Relaxed structures: Imma BaAg2(011) on Pm-3m NdB6(111)

4 cells of BaAg2(011) on 4 of NdB6(111), with [100] along [1-21]; the film is strained by +2.1% and +0.9% in the plane and −1.4% along its normal. The learned potential PET-MAD placed the film on the substrate, for up to three pairs of terminations. DFT then relaxed up to 6 Å on each side of the interface, with the rest of the substrate held and the rest of the film rigid, and the same atoms of each slab alone.

The interface (32 Ag, 120 B, 16 Ba and 20 Nd atoms), relaxed in r2SCAN+rVV10:
188
Lattice="0 10.1023 0 -11.6651 0 0 0 0 35.84" pbc="T T F"
B -10.859 0.465 7.065
B -6.637 0.463 7.071
B -5.026 0.465 7.065
B -0.804 0.463 7.071
B -8.746 4.123 7.068
B -2.914 4.123 7.068
B -9.553 5.514 7.071
B -7.942 5.516 7.065
B -3.721 5.514 7.071
B -2.11 5.516 7.065
B -11.662 9.175 7.068
B -5.83 9.175 7.068
Nd -5.84 3.367 7.481
Nd -0.007 3.367 7.481
Nd -8.756 8.418 7.481
Nd -2.923 8.418 7.481
B -9.606 1.19 7.811
B -7.89 1.189 7.811
B -3.774 1.19 7.811
B -2.057 1.189 7.811
B -8.748 2.672 7.806
B -2.916 2.672 7.806
B -10.806 6.24 7.811
B -6.69 6.241 7.811
B -4.973 6.24 7.811
B -0.857 6.241 7.811
B -5.832 7.724 7.806
B 0 7.724 7.806
B -8.749 0.687 9.293
B -2.917 0.687 9.293
B -9.615 2.186 9.289
B -7.885 2.185 9.291
B -3.783 2.186 9.289
B -2.053 2.185 9.291
B -5.833 5.738 9.293
B -0.001 5.738 9.293
B -10.801 7.236 9.291
B -6.699 7.237 9.289
B -4.969 7.236 9.291
B -0.867 7.237 9.289
Nd -8.746 5.046 9.845
Nd -2.914 5.046 9.845
Nd -11.663 10.098 9.845
Nd -5.83 10.098 9.845
B -10.789 2.863 10.269
B -6.712 2.863 10.27
B -4.957 2.863 10.269
B -0.879 2.863 10.27
B -5.835 4.383 10.271
B -0.003 4.383 10.271
B -9.628 7.915 10.27
B -7.873 7.914 10.269
B -3.795 7.915 10.27
B -2.041 7.914 10.269
B -8.752 9.434 10.271
B -2.919 9.434 10.271
B -5.832 2.361 11.712
B 0.001 2.361 11.712
B -10.793 3.872 11.712
B -6.706 3.873 11.712
B -4.96 3.872 11.712
B -0.874 3.873 11.712
B -8.748 7.412 11.712
B -2.916 7.412 11.712
B -9.622 8.924 11.712
B -7.877 8.923 11.712
B -3.79 8.924 11.712
B -2.044 8.923 11.712
Nd -8.749 1.684 12.231
Nd -2.916 1.684 12.231
Nd -5.833 6.735 12.231
Nd 0 6.735 12.231
B -5.834 1.018 12.685
B -0.005 1.014 12.683
B -9.623 4.548 12.682
B -7.867 4.548 12.683
B -3.796 4.541 12.692
B -2.041 4.54 12.69
B -8.745 6.069 12.681
B -2.916 6.066 12.687
B -10.791 9.593 12.684
B -6.712 9.597 12.689
B -4.955 9.598 12.689
B -0.881 9.593 12.688
B -10.789 0.507 14.103
B -6.71 0.512 14.114
B -4.954 0.516 14.108
B -0.88 0.509 14.113
B -8.743 4.035 14.1
B -2.914 4.032 14.121
B -9.622 5.562 14.103
B -7.864 5.564 14.106
B -3.792 5.56 14.116
B -2.037 5.559 14.11
B -5.832 9.087 14.112
B -0.002 9.082 14.113
Nd -0.012 3.365 14.644
Nd -5.817 3.375 14.696
Nd -8.76 8.419 14.694
Nd -2.908 8.392 14.685
B -9.628 1.178 15.064
B -7.874 1.18 15.083
B -3.796 1.184 15.081
B -2.035 1.179 15.092
B -8.744 2.699 15.067
B -2.906 2.701 15.105
B -10.781 6.225 15.074
B -6.703 6.231 15.083
B -4.95 6.229 15.089
B -0.875 6.22 15.081
B 0.001 7.741 15.085
B -5.831 7.753 15.086
B -2.924 0.646 16.511
B -8.774 0.672 16.522
B -9.646 2.195 16.491
B -7.9 2.199 16.541
B -3.806 2.173 16.54
B -11.659 5.695 16.51
B -5.826 5.721 16.539
B -10.784 7.22 16.536
B -4.953 7.24 16.532
B -0.869 7.222 16.539
B -6.704 7.251 16.538
B -2.053 2.172 16.573
Nd -8.665 5.075 16.834
Nd -5.935 0.053 16.873
Nd -2.91 5.031 16.938
Nd -0.018 10.041 16.887
B -10.88 2.877 17.296
B -0.016 4.289 17.336
B -2.921 9.337 17.327
B -6.685 2.892 17.398
B -5.03 2.864 17.387
B -0.835 2.871 17.44
B -5.831 4.318 17.388
B -9.566 7.918 17.387
B -7.923 7.943 17.4
B -3.734 7.927 17.386
B -2.076 7.912 17.409
B -8.777 9.377 17.369
Ba -3.085 1.329 19.436
Ba -5.697 6.912 19.428
Ba -9.259 2.039 19.488
Ba -11.401 6.389 19.472
Ag -8.708 8.823 19.645
Ag -5.904 3.289 19.653
Ag -2.453 8.067 19.709
Ag -0.019 9.609 20.086
Ag -3.226 4.757 20.208
Ag -8.022 5.009 20.418
Ag -6.477 0.362 20.489
Ag -0.766 3.25 20.686
Ag -4.278 2.799 21.996
Ag -3.939 7.826 21.999
Ag -9.735 10.083 21.986
Ag -10.139 4.984 22.097
Ag -5.128 5.331 22.809
Ba -1.593 0.135 22.929
Ag -5.029 0.194 22.919
Ag -10.917 2.47 22.938
Ag -10.895 7.642 22.929
Ba -7.479 7.761 22.915
Ba -7.422 2.676 22.984
Ba -1.734 5.249 23.069
Ba -9.961 0.139 25.355
Ba -4.128 2.665 25.355
Ba -9.961 5.19 25.355
Ba -4.128 7.716 25.355
Ag -6.495 0.144 25.49
Ag -0.662 2.67 25.49
Ag -6.495 5.195 25.49
Ag -0.662 7.721 25.49
Ag -1.705 0.143 26.455
Ag -7.537 2.669 26.455
Ag -1.705 5.195 26.455
Ag -7.537 7.72 26.455
Ag -4.26 0.139 27.74
Ag -10.093 2.665 27.74
Ag -4.26 5.19 27.74
Ag -10.093 7.716 27.74
Ag -11.189 0.137 28.34
Ag -5.356 2.662 28.34
Ag -11.189 5.188 28.34
Ag -5.356 7.714 28.34
Ba -7.677 0.138 28.768
Ba -1.844 2.664 28.768
Ba -7.677 5.189 28.768
Ba -1.844 7.715 28.768

The strained slab of Imma BaAg2(011) alone (32 Ag and 16 Ba atoms), relaxed in r2SCAN+rVV10:
48
Lattice="0 10.1023 0 -11.6651 0 0 0 0 22.4" pbc="T T F"
Ba -3.932 0.159 6.644
Ba -9.765 2.682 6.644
Ba -3.933 5.209 6.645
Ba -9.765 7.735 6.644
Ag -0.418 0.159 7.06
Ag -6.25 2.685 7.057
Ag -0.418 5.211 7.057
Ag -6.252 7.736 7.056
Ag -7.332 0.158 7.672
Ag -1.501 2.684 7.67
Ag -7.338 5.21 7.66
Ag -1.502 7.735 7.667
Ag -9.89 0.161 8.945
Ag -4.06 2.687 8.943
Ag -9.891 5.212 8.943
Ag -4.059 7.739 8.943
Ag -5.106 0.16 9.925
Ag -10.936 2.683 9.928
Ag -5.099 5.212 9.93
Ag -10.934 7.735 9.928
Ba -1.628 0.153 10.048
Ba -7.46 2.687 10.047
Ba -1.626 5.207 10.047
Ba -7.459 7.73 10.046
Ba -9.981 0.154 12.342
Ba -4.149 2.68 12.342
Ba -9.981 5.205 12.342
Ba -4.149 7.731 12.342
Ag -6.515 0.159 12.477
Ag -0.683 2.685 12.477
Ag -6.515 5.21 12.477
Ag -0.683 7.736 12.477
Ag -1.725 0.159 13.442
Ag -7.558 2.684 13.442
Ag -1.725 5.21 13.442
Ag -7.558 7.735 13.442
Ag -4.281 0.154 14.727
Ag -10.114 2.68 14.727
Ag -4.281 5.205 14.727
Ag -10.114 7.731 14.727
Ag -11.209 0.152 15.328
Ag -5.377 2.678 15.328
Ag -11.209 5.203 15.328
Ag -5.377 7.729 15.328
Ba -7.697 0.153 15.756
Ba -1.865 2.679 15.756
Ba -7.697 5.205 15.756
Ba -1.865 7.73 15.756
